Relaxed point defects in Y4Se3As2 (P-3m1)

Each is one defect in a periodic cell, named by the atoms that it adds and removes. Nearby atoms may have rearranged, and its site needn't be the most stable one. Unless it was free, the lattice is the bulk crystal's, which may come from another functional.

One As vacancy (As13Se21Y28, charge +3), relaxed in r2SCAN+rVV10:
62
Lattice="8.2687 7.1609 0 -2.0672 10.7414 0 0 0 16.2497" pbc="T T T"
Y -0.004 2.385 1.873
Y 2.039 5.956 1.897
Y 6.196 5.953 1.874
Y 4.148 9.533 1.896
Y -0.002 9.569 1.898
Y 2.072 13.136 1.875
Y 6.186 13.133 1.871
As -0.019 4.773 3.329
As 4.123 4.777 3.32
As 6.207 8.342 3.328
As 2.065 8.355 3.323
As 0.001 11.947 3.329
As 4.134 11.929 3.319
As 6.202 15.52 3.319
Y 0.006 0.013 5.25
Y 2.043 3.585 5.249
Y -0.006 7.164 5.25
Y 2.061 10.742 5.248
Y 6.199 10.727 5.247
Y 4.127 14.323 5.241
Y 4.126 7.165 5.253
Se -0.008 2.388 6.617
Se 2.055 5.971 6.603
Se 6.205 5.973 6.582
Se 4.128 9.547 6.602
Se -0.001 9.552 6.605
Se 2.052 13.137 6.583
Se 6.194 13.121 6.58
Se 4.271 4.873 9.562
Se 3.985 11.991 9.563
Se 6.233 15.349 9.564
Se 0.021 4.68 9.732
Se 2.076 8.35 9.669
Se 6.272 8.403 9.73
Se -0.078 11.966 9.738
Y 2.272 3.682 10.858
Y 6.023 10.856 10.856
Y 6.196 17.681 10.855
Y 0.04 7.108 11.008
Y 4.168 7.209 11.014
Y 2.016 10.733 11.011
Y 4.139 14.319 11.001
As 2.054 5.911 12.91
As 6.219 5.999 12.905
As -0.035 9.581 12.91
As 4.186 9.557 12.908
As 2.036 13.12 12.905
As 6.228 13.096 12.901
Y 4.126 4.728 14.407
Y 2.069 8.355 14.358
Y 4.18 11.948 14.406
Y 6.174 15.548 14.405
Y -0.002 5.014 14.559
Y 5.996 8.234 14.559
Y 0.208 11.817 14.556
Se 0.008 0.059 16.162
Se 2.018 3.55 16.166
Se 4.088 7.142 16.246
Se 0.01 7.208 16.247
Se 2.105 10.711 16.247
Se 6.253 10.707 16.162
Se 4.135 14.319 16.232

One As vacancy (As13Se21Y28, charge +1), relaxed in r2SCAN+rVV10:
62
Lattice="8.2687 7.1609 0 -2.0672 10.7414 0 0 0 16.2497" pbc="T T T"
Y -0.006 2.387 1.842
Y 2.065 5.966 1.843
Y 6.201 5.966 1.845
Y -0.005 9.545 1.845
Y 4.131 9.549 1.843
Y 2.065 13.13 1.846
Y 6.194 13.123 1.846
As 0 4.775 3.306
As 4.13 4.777 3.305
As 2.065 8.354 3.302
As 6.198 8.356 3.308
As -0.003 11.934 3.304
As 4.129 11.934 3.308
As 6.201 15.514 3.307
Y -0.001 0.004 5.217
Y 2.056 3.583 5.217
Y -0.006 7.162 5.215
Y 4.128 7.161 5.217
Y 2.062 10.742 5.214
Y 6.197 10.738 5.219
Y 4.127 14.324 5.214
Se -0.005 2.388 6.578
Se 2.06 5.971 6.573
Se 6.2 5.972 6.566
Se 4.127 9.547 6.572
Se -0.001 9.55 6.572
Se 2.058 13.131 6.566
Se 6.196 13.128 6.566
Se 4.174 4.798 9.648
Se 4.098 11.946 9.649
Se 6.215 15.469 9.644
Se 0.005 4.73 9.733
Se 2.073 8.351 9.686
Se 6.239 8.373 9.742
Se -0.034 11.949 9.73
Y 2.154 3.623 10.995
Y 0.017 7.144 11.041
Y 4.144 7.174 11.045
Y 2.052 10.737 11.039
Y 6.129 10.787 11.002
Y 4.142 14.319 11.034
Y 6.206 17.804 10.999
As 2.056 5.936 12.932
As 6.222 5.985 12.934
As 4.164 9.542 12.934
As -0.017 9.567 12.934
As 2.045 13.132 12.931
As 6.213 13.105 12.931
Y -0.002 4.772 14.441
Y 4.138 4.766 14.418
Y 2.068 8.354 14.403
Y 6.204 8.353 14.445
Y 0.001 11.94 14.44
Y 4.144 11.936 14.414
Y 6.196 15.521 14.42
Se 0.004 0.006 16.225
Se 2.063 3.58 16.223
Se 0.005 7.125 16.207
Se 4.162 7.179 16.212
Se 6.203 10.736 16.235
Se 2.032 10.751 16.209
Se 4.136 14.318 16.242

One As vacancy (As13Se21Y28, charge +2, atomic moments summing to 0.4 μB), relaxed in r2SCAN+rVV10:
62
Lattice="8.2687 7.1609 0 -2.0672 10.7414 0 0 0 16.2497" pbc="T T T"
Y -0.005 2.385 1.861
Y 2.057 5.963 1.872
Y 6.199 5.962 1.865
Y 4.136 9.543 1.872
Y -0.005 9.552 1.873
Y 2.066 13.13 1.865
Y 6.191 13.127 1.865
As -0.006 4.774 3.32
As 4.128 4.775 3.315
As 2.065 8.355 3.315
As 6.2 8.351 3.321
As -0.002 11.937 3.32
As 4.131 11.933 3.317
As 6.201 15.516 3.316
Y 0.001 0.007 5.236
Y 2.05 3.584 5.237
Y -0.007 7.161 5.237
Y 4.127 7.163 5.238
Y 2.061 10.741 5.235
Y 6.196 10.733 5.236
Y 4.127 14.323 5.233
Se -0.008 2.388 6.598
Se 2.059 5.972 6.591
Se 6.202 5.972 6.577
Se 4.127 9.547 6.591
Se -0.002 9.55 6.59
Se 2.054 13.134 6.576
Se 6.193 13.123 6.576
Se 4.222 4.835 9.598
Se 4.044 11.968 9.599
Se 6.223 15.41 9.598
Se 0.012 4.705 9.727
Se 2.075 8.351 9.674
Se 6.257 8.389 9.73
Se -0.054 11.959 9.729
Y 2.216 3.657 10.923
Y 6.072 10.823 10.925
Y 6.201 17.739 10.923
Y 0.029 7.124 11.022
Y 4.159 7.193 11.026
Y 2.034 10.736 11.023
Y 4.141 14.32 11.013
As 2.055 5.923 12.919
As 6.223 5.993 12.917
As -0.026 9.576 12.918
As 4.178 9.55 12.918
As 2.037 13.129 12.914
As 6.219 13.097 12.915
Y 4.134 4.751 14.413
Y 2.07 8.356 14.378
Y 4.156 11.943 14.411
Y 6.187 15.531 14.413
Y -0.002 4.869 14.494
Y 6.121 8.306 14.498
Y 0.085 11.89 14.495
Se 0.005 0.021 16.205
Se 2.049 3.572 16.206
Se 0.01 7.152 16.216
Se 4.136 7.169 16.218
Se 2.056 10.735 16.22
Se 6.219 10.728 16.21
Se 4.136 14.319 16.24

One Y vacancy (As14Se21Y27, charge -3), relaxed in r2SCAN+rVV10:
62
Lattice="8.2687 7.1609 0 -2.0672 10.7414 0 0 0 16.2497" pbc="T T T"
Y 6.219 6.034 1.843
Y 1.996 13.115 1.847
Y 6.245 13.084 1.845
Y 2.012 5.923 1.857
Y 4.2 9.526 1.86
Y -0.02 9.62 1.854
As -0.003 4.787 3.294
As 4.141 4.774 3.286
As 6.192 8.348 3.293
As 2.064 8.362 3.271
As 0.01 11.93 3.293
As 4.132 11.951 3.281
As 6.19 15.514 3.284
Y 0.001 0.028 5.102
Y 2.035 3.573 5.099
Y 0.003 7.135 5.148
Y 4.15 7.184 5.148
Y 6.218 10.724 5.095
Y 2.03 10.752 5.15
Y 4.127 14.323 5.174
Se -0.007 2.391 6.521
Se 2.08 5.959 6.522
Se 6.216 5.974 6.53
Se -0.026 9.541 6.526
Se 4.129 9.575 6.519
Se 2.047 13.15 6.531
Se 6.188 13.113 6.527
Se 0.01 4.77 9.717
Se 4.141 4.768 9.723
Se 2.074 8.355 9.713
Se 6.208 8.356 9.717
Se 0.006 11.932 9.719
Se 4.145 11.934 9.722
Se 6.207 15.514 9.724
Y 2.075 3.579 11.092
Y 0.01 7.161 11.088
Y 4.14 7.162 11.085
Y -2.062 10.743 11.089
Y 2.076 10.741 11.089
Y 6.212 10.744 11.091
Y 4.141 14.321 11.095
As 6.204 5.982 12.947
As 0.005 2.386 12.963
As 2.059 5.968 12.955
As 4.146 9.536 12.954
As 0.01 9.557 12.953
As 2.06 13.12 12.952
As 6.218 13.123 12.95
Y 2.073 8.358 14.439
Y 0.001 4.752 14.503
Y 4.134 4.765 14.451
Y 6.228 8.367 14.503
Y 4.154 11.939 14.451
Y -0.016 11.952 14.506
Y 6.197 15.531 14.451
Se 2.137 3.625 16.189
Se 0.013 7.167 16.235
Se 4.128 7.171 16.236
Se 2.064 10.731 16.236
Se 6.136 10.782 16.193
Se 4.135 14.324 16.238
Se 6.2 17.83 16.191

One interstitial Se atom (As14Se22Y28, charge -2), loosely relaxed in r2SCAN+rVV10:
64
Lattice="8.2687 7.1609 0 -2.0672 10.7414 0 0 0 16.2497" pbc="T T T"
Se 4.13 7.186 0.012
Se -0.055 7.251 0.007
Se 6.327 10.745 0.008
Se 4.086 14.213 0.005
Se -0.073 11.917 0.488
Y 1.99 13.099 1.849
Y 0.015 2.368 1.921
Y 6.109 5.912 1.908
Y 2.046 6.05 1.898
Y 4.187 9.523 1.891
Y -0.039 9.583 1.892
Y 6.183 13.125 1.865
As 4.056 4.746 3.387
As -0.015 4.791 3.366
As 6.22 8.318 3.396
As 2.065 8.418 3.384
As 4.119 11.94 3.351
As 6.175 15.508 3.368
As -0.012 11.938 3.621
Y -0.022 7.162 5.24
Y 4.115 7.159 5.245
Y 6.177 10.748 5.234
Y 4.118 14.322 5.232
Y 0.006 0.007 5.295
Y 2.044 3.56 5.293
Y 2.039 10.763 5.291
Se -0.06 2.412 6.646
Se 2.044 5.985 6.608
Se 6.175 5.96 6.606
Se -0.008 9.512 6.65
Se 4.129 9.545 6.608
Se 6.181 13.131 6.602
Se 2.086 13.157 6.65
Se 4.153 4.778 9.641
Se 2.085 8.354 9.644
Se 6.22 8.354 9.641
Se 4.16 11.939 9.648
Se 6.229 15.514 9.649
Se 0.013 4.774 9.652
Se 0.021 11.935 9.695
Y 2.092 3.613 11.002
Y 0.025 7.157 11.012
Y 4.153 7.165 11.003
Y 2.112 10.728 11.002
Y 6.214 10.737 11.014
Y 4.157 14.333 11.003
Y 6.195 17.895 11.005
As 6.205 5.974 12.842
As -0.03 2.422 12.89
As 2.095 5.982 12.857
As 0.005 9.487 12.886
As 4.154 9.533 12.853
As 6.227 13.122 12.876
As 2.157 13.162 12.872
Y 0.042 11.942 14.114
Y 0.042 4.828 14.407
Y 4.149 4.82 14.392
Y 6.193 8.324 14.402
Y 2.121 8.36 14.401
Y 4.198 11.902 14.396
Y 6.157 15.493 14.392
Se 2.118 4.127 16.187
Se 7.758 6.836 16.186
Se 2.534 10.514 16.174

One interstitial Se atom (As14Se22Y28, charge -1, atomic moments summing to 0.7 μB), loosely relaxed in r2SCAN+rVV10:
64
Lattice="8.2687 7.1609 0 -2.0672 10.7414 0 0 0 16.2497" pbc="T T T"
Se -0.039 7.211 0
Se 6.286 10.754 0.006
Se -0.062 11.908 0.861
Y 4.142 9.53 1.848
Y 6.178 13.123 1.85
Y 2.11 13.176 1.848
Y -0.113 2.442 1.929
Y 6.128 5.945 1.86
Y 2.056 6.016 1.859
Y -0.056 9.433 1.9
As -0.019 4.821 3.371
As 4.082 4.778 3.384
As 6.172 8.328 3.386
As 2.068 8.379 3.379
As 4.131 11.926 3.353
As 6.138 15.494 3.375
As -0.022 11.942 3.622
Y 4.107 7.161 5.25
Y 6.175 10.757 5.247
Y 4.104 14.311 5.247
Y 2.041 3.624 5.276
Y 8.209 7.14 5.275
Y -0.039 7.168 5.256
Y 2.079 10.73 5.268
Se -0.033 2.394 6.603
Se 6.151 5.948 6.624
Se 2.032 6.005 6.626
Se 4.138 9.543 6.622
Se -0.024 9.557 6.609
Se 2.04 13.13 6.614
Se 6.172 13.132 6.617
Se 4.149 4.759 9.633
Se 2.083 8.372 9.636
Se 6.249 8.353 9.637
Se 0.029 4.775 9.652
Se 0.027 11.937 9.665
Se 4.165 11.929 9.651
Se 6.231 15.521 9.651
Y 2.093 3.587 11.013
Y 0.031 7.168 11.005
Y 4.161 7.164 10.97
Y -2.04 10.743 11.017
Y 2.098 10.744 11.011
Y 6.235 10.733 11.008
Y 4.155 14.325 10.996
As 2.096 5.987 12.842
As 6.21 5.969 12.829
As 4.169 9.531 12.835
As 0.025 2.392 12.926
As 0.017 9.543 12.919
As 2.11 13.136 12.901
As 6.236 13.123 12.87
Y 0.048 4.818 14.376
Y 4.152 4.819 14.354
Y 6.199 8.32 14.367
Y 2.13 8.361 14.364
Y 0.054 11.94 14.35
Y 4.199 11.906 14.355
Y 6.171 15.5 14.361
Se 2.13 4.037 16.146
Se 7.84 6.881 16.145
Se 2.465 10.558 16.116
Se 4.128 7.181 16.247
Se 4.113 14.246 16.243

One interstitial As atom (As15Se21Y28, charge +1), loosely relaxed in r2SCAN+rVV10:
64
Lattice="8.2687 7.1609 0 -2.0672 10.7414 0 0 0 16.2497" pbc="T T T"
Se 6.234 10.743 0.03
As 1.294 1.633 0.607
Y -0.061 9.466 1.743
Y 2.131 13.206 1.732
Y 4.028 9.553 1.823
Y 6.135 13.222 1.833
Y 6.081 5.98 1.88
Y 2.021 6.05 1.888
Y -0.504 2.673 2.277
As -0.163 12.034 3.069
As 4.09 11.97 3.321
As 6.128 15.583 3.341
As 4.033 4.777 3.358
As 1.974 8.43 3.355
As -0.092 5.031 3.462
As 5.932 8.304 3.464
Y 1.96 3.714 5.224
Y 8.062 7.171 5.221
Y 2.03 10.778 5.169
Y 4.023 14.368 5.216
Y 3.987 7.182 5.313
Y -0.122 7.298 5.298
Y 6.033 10.859 5.368
Se -0.09 2.429 6.494
Se -0.103 9.75 6.523
Se 1.925 13.155 6.504
Se 1.91 6.02 6.646
Se 6.077 5.984 6.627
Se 3.974 9.6 6.638
Se 6.077 13.252 6.641
Se 0.106 4.687 9.633
Se 4.243 4.715 9.622
Se 2.178 8.295 9.62
Se 6.328 8.303 9.619
Se 0.124 11.892 9.625
Se 4.272 11.871 9.623
Se 6.333 15.476 9.622
Y 2.187 3.529 10.988
Y 0.119 7.087 10.965
Y 4.254 7.11 10.965
Y -1.94 10.697 10.978
Y 2.198 10.682 10.953
Y 6.318 10.67 11.003
Y 4.261 14.27 10.95
As 6.335 5.944 12.84
As 2.222 13.092 12.845
As 2.168 5.918 12.865
As 0.12 9.457 12.85
As 4.249 9.483 12.876
As 6.32 13.03 12.864
As 0.132 2.319 12.955
Y 4.288 4.766 14.289
Y 2.189 8.296 14.346
Y 0.228 11.824 14.26
Y 6.303 15.409 14.287
Y 0.123 4.729 14.383
Y 6.298 8.3 14.392
Y 4.251 11.872 14.351
Se 2.336 3.963 16.209
Se 0.026 7.131 16.225
Se 4.165 7.176 16.239
Se 2.204 10.668 16.17
Se 4.169 14.278 16.199
Se 5.977 17.493 16.206

One interstitial As atom (As15Se21Y28, charge +3), relaxed in r2SCAN+rVV10:
64
Lattice="8.2687 7.1609 0 -2.0672 10.7414 0 0 0 16.2497" pbc="T T T"
Se 2.116 3.568 0.055
Se 4.167 7.127 0.057
Se 0.045 7.162 0.067
Se -2.024 10.705 0.065
Se 2.076 10.72 0.068
Se 6.236 10.72 0.06
Se 4.154 14.312 0.056
Y 0.059 2.35 1.84
Y 4.132 9.512 1.842
Y 6.23 13.144 1.839
Y 6.238 5.918 1.878
Y 2.118 5.968 1.88
Y 0.027 9.528 1.915
Y 2.067 13.116 1.88
As 0.044 4.772 3.32
As 6.233 8.315 3.319
As 4.146 11.929 3.32
As 4.163 4.757 3.393
As 2.108 8.344 3.401
As 0.018 11.927 3.402
As 6.227 15.485 3.401
Y 6.23 10.723 4.892
Y 2.105 3.599 5.266
Y 4.178 7.116 5.268
Y 0.07 7.154 5.267
Y 2.061 10.762 5.264
Y 4.125 14.299 5.27
Y 6.209 17.843 5.259
Se -0.066 2.417 6.585
Se 0.023 9.538 6.635
Se 4.242 9.591 6.586
Se 6.234 13.011 6.588
Se 6.227 5.933 6.659
Se 2.108 5.963 6.664
Se 2.071 13.124 6.66
Y 6.22 10.723 8.282
Se 2.076 8.31 9.742
Se 0.084 11.9 9.734
Se 6.236 15.527 9.742
Se 4.175 4.756 9.754
Se -0.114 4.637 9.962
Se 6.239 8.518 9.964
Se 4.334 11.829 9.977
Y 4.105 7.125 11.146
Y 0.005 7.179 11.144
Y -1.96 10.727 11.141
Y 2.168 3.503 11.152
Y 2.08 10.664 11.156
Y 4.19 14.373 11.153
As 6.255 10.724 11.536
As 0.045 2.375 13.021
As 2.092 5.939 12.995
As 6.243 5.962 12.995
As 0.037 9.522 13.011
As 4.172 9.527 13.03
As 2.115 13.097 13
As 6.236 13.103 13.029
Y 0.053 4.768 14.517
Y 4.174 4.757 14.471
Y 2.102 8.319 14.495
Y 6.243 8.323 14.512
Y 0.049 11.912 14.495
Y 4.155 11.919 14.519
Y 6.231 15.506 14.492

One interstitial As atom (As15Se21Y28, charge -1), loosely relaxed in r2SCAN+rVV10:
64
Lattice="8.2687 7.1609 0 -2.0672 10.7414 0 0 0 16.2497" pbc="T T T"
Se -0.004 7.159 0.038
Se 6.141 10.731 0.042
Y 1.802 13.184 1.745
Y 6.08 5.964 1.841
Y -0.101 9.597 1.847
Y 4.035 9.595 1.844
Y 6.092 13.154 1.839
Y -0.236 2.382 2.114
Y 1.929 6.121 2.085
As 3.989 11.996 3.291
As 6.105 15.547 3.336
As -0.136 4.83 3.404
As 4.029 4.78 3.396
As 5.988 8.303 3.418
As 1.959 8.49 3.417
As -0.103 11.935 3.431
Y 6.031 10.776 5.249
Y 4.01 14.347 5.205
Y 1.961 3.591 5.26
Y -0.141 7.211 5.272
Y 4.022 7.167 5.291
Y 8.153 7.164 5.257
Y 1.954 10.805 5.257
Se -0.146 2.415 6.568
Se 1.926 5.986 6.598
Se 6.102 5.965 6.614
Se -0.106 9.585 6.619
Se 4.003 9.572 6.617
Se 1.975 13.182 6.621
Se 6.064 13.156 6.591
Se 0.081 4.669 9.608
Se 2.159 8.256 9.62
Se 6.276 8.287 9.606
Se 0.135 11.861 9.632
Se 4.251 11.855 9.631
Se 6.319 15.424 9.62
Se 4.266 4.696 9.662
Y -1.969 10.678 10.928
Y 2.162 3.517 10.972
Y 0.101 7.037 10.985
Y 4.233 7.1 10.982
Y 2.198 10.635 10.96
Y 6.307 10.655 11.009
Y 4.283 14.23 10.983
As 0.083 2.312 12.792
As 2.153 5.889 12.839
As 6.405 5.965 12.821
As 0.097 9.35 12.812
As 2.2 13.046 12.831
As 4.218 9.469 12.892
As 6.331 13.008 12.938
Y 4.365 4.752 14.146
Y 0.137 11.739 14.128
Y 2.162 8.255 14.386
Y 6.318 8.323 14.387
Y 4.227 11.862 14.395
Y 6.304 15.413 14.381
Y 0.207 4.587 14.484
As 1.436 2.512 16.24
Se 2.652 4.545 16.243
Se 4.239 7.278 16.229
Se 2.076 10.667 16.192
Se 4.161 14.302 16.196
Se 6.136 17.79 16.243

One interstitial Y atom (As14Se21Y29, charge +3), relaxed in r2SCAN+rVV10:
64
Lattice="8.2687 7.1609 0 -2.0672 10.7414 0 0 0 16.2497" pbc="T T T"
Se 2.016 3.615 0.132
Se -0.038 7.159 0.131
Se 4.12 7.167 0.149
Se 2.034 10.761 0.14
Se 6.191 10.769 0.13
Se 4.107 14.364 0.15
Se 8.214 7.173 0.15
Y 2.039 5.954 1.949
Y -0.067 9.547 1.914
Y 4.131 9.554 1.913
Y 2.029 13.183 1.913
Y 6.191 13.172 1.95
Y -0.068 2.417 1.951
Y 6.165 5.987 1.995
As 2.037 8.348 3.38
As -0.061 11.969 3.381
As 4.121 11.978 3.381
As -0.035 4.797 3.456
As 4.096 4.782 3.467
As 6.156 8.387 3.466
As 6.18 15.544 3.468
Y 2.029 10.763 4.923
Y 1.987 3.598 5.328
Y 4.081 7.13 5.319
Y -0.014 7.152 5.327
Y 8.192 7.224 5.327
Y 6.182 10.806 5.322
Y 4.149 14.359 5.329
Se 0.047 9.633 6.616
Se 4.009 9.614 6.61
Se 2.036 13.051 6.617
Se -0.065 2.424 6.72
Se 2.032 5.967 6.718
Se 6.161 5.996 6.706
Se 6.185 13.167 6.721
Y 2.041 10.76 8.265
Se -0.026 4.785 9.825
Se 4.105 4.815 9.813
Se 6.201 8.358 9.81
Se 6.153 15.516 9.81
Se 2.031 8.472 9.913
Se 0.063 11.907 9.919
Se 4.024 11.892 9.916
Y 2.056 3.649 11.21
Y 8.225 7.137 11.206
Y -0.08 7.163 11.201
Y 4.149 7.185 11.202
Y 6.214 10.717 11.205
Y 4.083 14.373 11.205
Y 2.037 10.761 11.609
As -0.02 2.395 13.064
As 2.04 5.999 13.063
As 6.171 5.985 13.074
As -0.052 9.545 13.149
As 4.13 9.554 13.15
As 6.158 13.141 13.062
As 2.032 13.175 13.15
Y -0.029 4.795 14.536
Y 4.096 4.828 14.582
Y 2.04 8.339 14.617
Y 6.203 8.365 14.58
Y -0.064 11.971 14.618
Y 4.135 11.976 14.617
Y 6.146 15.513 14.581

Se in place of one Y atom (As14Se22Y27, charge +1), relaxed in r2SCAN+rVV10:
63
Lattice="8.2687 7.1609 0 -2.0672 10.7414 0 0 0 16.2497" pbc="T T T"
Se -0.005 7.142 0.004
Se 4.138 7.175 0.004
Se 2.038 10.75 0.008
Y 2.108 5.959 1.755
Y 6.257 5.951 1.765
Y -0.049 9.506 1.756
Y 4.099 9.601 1.751
Y 6.133 13.083 1.75
Y 2.035 13.2 1.757
Se -0.02 2.392 2.266
As -0.02 4.639 3.275
As 4.151 4.832 3.312
As 2.054 8.352 3.321
As 6.302 8.431 3.285
As 4.064 11.934 3.315
As -0.12 12.004 3.277
As 6.219 15.467 3.316
Y 4.117 14.326 5.194
Y 2.068 3.578 5.271
Y 4.041 7.108 5.293
Y 8.241 7.15 5.274
Y -0.032 7.258 5.289
Y 2.138 10.708 5.281
Y 6.169 10.77 5.273
Se -0.022 2.393 6.573
Se 1.999 5.965 6.615
Se 6.16 5.963 6.574
Se 4.141 9.514 6.622
Se 0.007 9.597 6.617
Se 2.07 13.116 6.569
Se 6.187 13.163 6.579
Se -0.002 4.769 9.671
Se 4.133 4.766 9.667
Se 6.204 8.346 9.67
Se 2.067 8.35 9.672
Se 0.003 11.932 9.67
Se 4.137 11.931 9.671
Se 6.198 15.512 9.671
Y 2.066 3.577 11.028
Y -0.002 7.158 11.03
Y 4.136 7.153 11.026
Y -2.063 10.739 11.028
Y 2.069 10.74 11.03
Y 6.203 10.734 11.03
Y 4.133 14.318 11.032
As -0.003 2.383 12.927
As 2.049 5.966 12.927
As 6.201 5.977 12.925
As 4.137 9.534 12.925
As 0.003 9.558 12.927
As 2.049 13.122 12.925
As 6.204 13.117 12.926
Y -0.006 4.752 14.418
Y 4.125 4.777 14.373
Y 2.063 8.356 14.374
Y 6.219 8.361 14.422
Y -0.021 11.949 14.423
Y 4.13 11.929 14.369
Y 6.203 15.52 14.375
Se 2.121 3.628 16.229
Se 6.116 10.773 16.227
Se 4.125 14.324 16.242
Se 6.196 17.822 16.226

Se in place of one Y atom (As14Se22Y27, charge -1), loosely relaxed in r2SCAN+rVV10:
63
Lattice="8.2687 7.1609 0 -2.0672 10.7414 0 0 0 16.2497" pbc="T T T"
Y 4.109 9.597 1.75
Y 2.102 5.944 1.76
Y 6.235 5.975 1.767
Y -0.016 9.519 1.789
Y 6.168 13.108 1.765
Y 2.057 13.168 1.758
Se -0.039 2.371 2.872
As 4.166 4.786 3.286
As 0.005 4.887 3.292
As 2.066 8.306 3.297
As 6.043 8.316 3.312
As 0.137 11.877 3.305
As 4.122 11.933 3.295
As 6.196 15.502 3.3
Y -0.003 0.041 5.174
Y 2.053 3.563 5.175
Y 2.102 10.731 5.235
Y 6.207 10.732 5.19
Y 4.128 14.33 5.176
Y 4.094 7.134 5.251
Y -0.024 7.193 5.257
Se 0 2.396 6.595
Se 2.042 5.937 6.585
Se 6.221 5.968 6.551
Se 4.147 9.546 6.59
Se -0.018 9.576 6.573
Se 2.066 13.145 6.553
Se 6.171 13.116 6.563
Se 0.007 4.776 9.682
Se 4.143 4.766 9.674
Se 2.075 8.353 9.667
Se 6.209 8.352 9.681
Se 0.013 11.929 9.679
Se 4.147 11.935 9.676
Se 6.206 15.516 9.674
Y 2.075 3.578 11.035
Y 0.008 7.167 11.036
Y 4.14 7.158 11.032
Y -2.058 10.741 11.036
Y 2.081 10.738 11.037
Y 6.211 10.742 11.04
Y 4.143 14.322 11.041
As 0.006 2.386 12.926
As 2.052 5.964 12.915
As 6.208 5.983 12.913
As 4.151 9.529 12.913
As 0.014 9.564 12.912
As 2.056 13.118 12.915
As 6.22 13.122 12.914
Y -0.001 4.749 14.445
Y 4.127 4.769 14.374
Y 2.072 8.355 14.369
Y 6.233 8.364 14.446
Y 4.153 11.927 14.37
Y -0.02 11.951 14.448
Y 6.212 15.534 14.379
Se 2.146 3.624 16.183
Se 0.016 7.156 16.218
Se 4.139 7.173 16.21
Se 2.05 10.734 16.215
Se 6.117 10.788 16.188
Se 4.138 14.328 16.213
Se 6.207 17.809 16.194

Se in place of one Y atom (As14Se22Y27, charge -3), relaxed in r2SCAN+rVV10:
63
Lattice="8.2687 7.1609 0 -2.0672 10.7414 0 0 0 16.2497" pbc="T T T"
Y 2.142 13.274 1.736
Y 4.047 9.636 1.776
Y 6.269 13.091 1.843
Y 2.011 5.975 1.851
Y 6.321 6.175 1.853
Y -0.115 9.73 1.861
Se 0.054 1.339 2.678
As 0.024 4.828 3.325
As 4.181 4.847 3.268
As 2.001 8.394 3.295
As 4.149 11.981 3.298
As 6.175 15.491 3.315
As 5.834 8.402 3.394
As 0.407 11.985 3.374
Y 2.078 3.612 5.117
Y -0.02 7.165 5.148
Y 6.217 10.776 5.13
Y 4.075 7.157 5.238
Y 8.254 7.189 5.158
Y 4.126 14.35 5.169
Y 2.113 10.714 5.265
Se 0.019 2.413 6.512
Se 2.02 5.95 6.582
Se 6.196 5.974 6.57
Se -0.024 9.547 6.565
Se 4.187 9.553 6.616
Se 6.174 13.136 6.556
Se 2.075 13.165 6.564
Se 0.004 4.764 9.683
Se 4.123 4.769 9.684
Se 6.202 8.346 9.684
Se 2.071 8.354 9.681
Se 0.002 11.939 9.684
Se 4.139 11.932 9.687
Se 6.204 15.513 9.688
Y 0.008 7.156 11.044
Y -2.064 10.742 11.046
Y 6.204 10.736 11.048
Y 4.127 14.323 11.045
Y 2.066 3.58 11.06
Y 4.132 7.158 11.051
Y 2.07 10.742 11.05
As -0.005 2.395 12.921
As 2.052 5.969 12.927
As 6.189 5.976 12.885
As 4.132 9.54 12.913
As 0.024 9.553 12.891
As 2.062 13.132 12.915
As 6.216 13.088 12.892
Y 6.205 15.493 14.341
Y 4.137 4.78 14.415
Y 2.062 8.359 14.409
Y 6.214 8.359 14.448
Y 4.151 11.937 14.408
Y -0.027 11.951 14.441
Y -0.003 4.749 14.484
Se 6.198 17.749 15.996
Se 2.146 3.634 16.179
Se 0.01 7.183 16.217
Se 4.138 7.196 16.222
Se 2.015 10.77 16.195
Se 6.119 10.779 16.18
Se 4.191 14.363 16.196

Se in place of one Y atom (As14Se22Y27, charge -2, atomic moments summing to 0.6 μB), relaxed in r2SCAN+rVV10:
63
Lattice="8.2687 7.1609 0 -2.0672 10.7414 0 0 0 16.2497" pbc="T T T"
Y 6.331 6.144 1.84
Y 4.076 9.641 1.769
Y -0.109 9.679 1.836
Y 6.26 13.088 1.845
Y 2.099 13.274 1.755
Y 2.013 5.97 1.852
Se 0.002 1.349 2.49
As 0.014 4.84 3.344
As 4.183 4.86 3.283
As 2.047 8.408 3.302
As 4.107 11.985 3.305
As 6.188 15.505 3.324
As 5.943 8.427 3.437
As 0.255 11.99 3.406
Y 0.002 0.016 5.185
Y 2.064 3.646 5.161
Y -0.015 7.174 5.17
Y 6.215 10.821 5.177
Y 4.119 14.354 5.183
Y 4.089 7.151 5.27
Y 2.107 10.708 5.265
Se 0.008 2.416 6.515
Se 2.031 5.98 6.609
Se 6.213 5.983 6.583
Se -0.02 9.559 6.582
Se 4.181 9.565 6.61
Se 2.062 13.162 6.551
Se 6.175 13.179 6.578
Se 0.007 4.76 9.674
Se 4.127 4.767 9.674
Se 6.207 8.34 9.674
Se 2.075 8.352 9.672
Se 0.006 11.937 9.675
Se 4.14 11.927 9.673
Se 6.208 15.508 9.682
Y 2.07 3.577 11.049
Y 0.014 7.153 11.033
Y 4.135 7.155 11.042
Y -2.059 10.737 11.036
Y 2.073 10.739 11.04
Y 6.205 10.73 11.034
Y 4.128 14.317 11.033
As -0.002 2.392 12.915
As 2.053 5.965 12.928
As 6.187 5.968 12.883
As 0.03 9.545 12.889
As 4.134 9.538 12.914
As 2.065 13.128 12.914
As 6.219 13.074 12.888
Y 6.205 15.475 14.317
Y 4.136 4.776 14.411
Y 2.066 8.356 14.401
Y 6.218 8.353 14.429
Y -0.021 11.945 14.422
Y 4.152 11.934 14.4
Y 0.001 4.743 14.472
Se 6.21 17.719 15.968
Se 2.139 3.628 16.194
Se 0.006 7.181 16.234
Se 4.144 7.198 16.238
Se 2.023 10.771 16.222
Se 6.121 10.776 16.194
Se 4.174 14.359 16.219
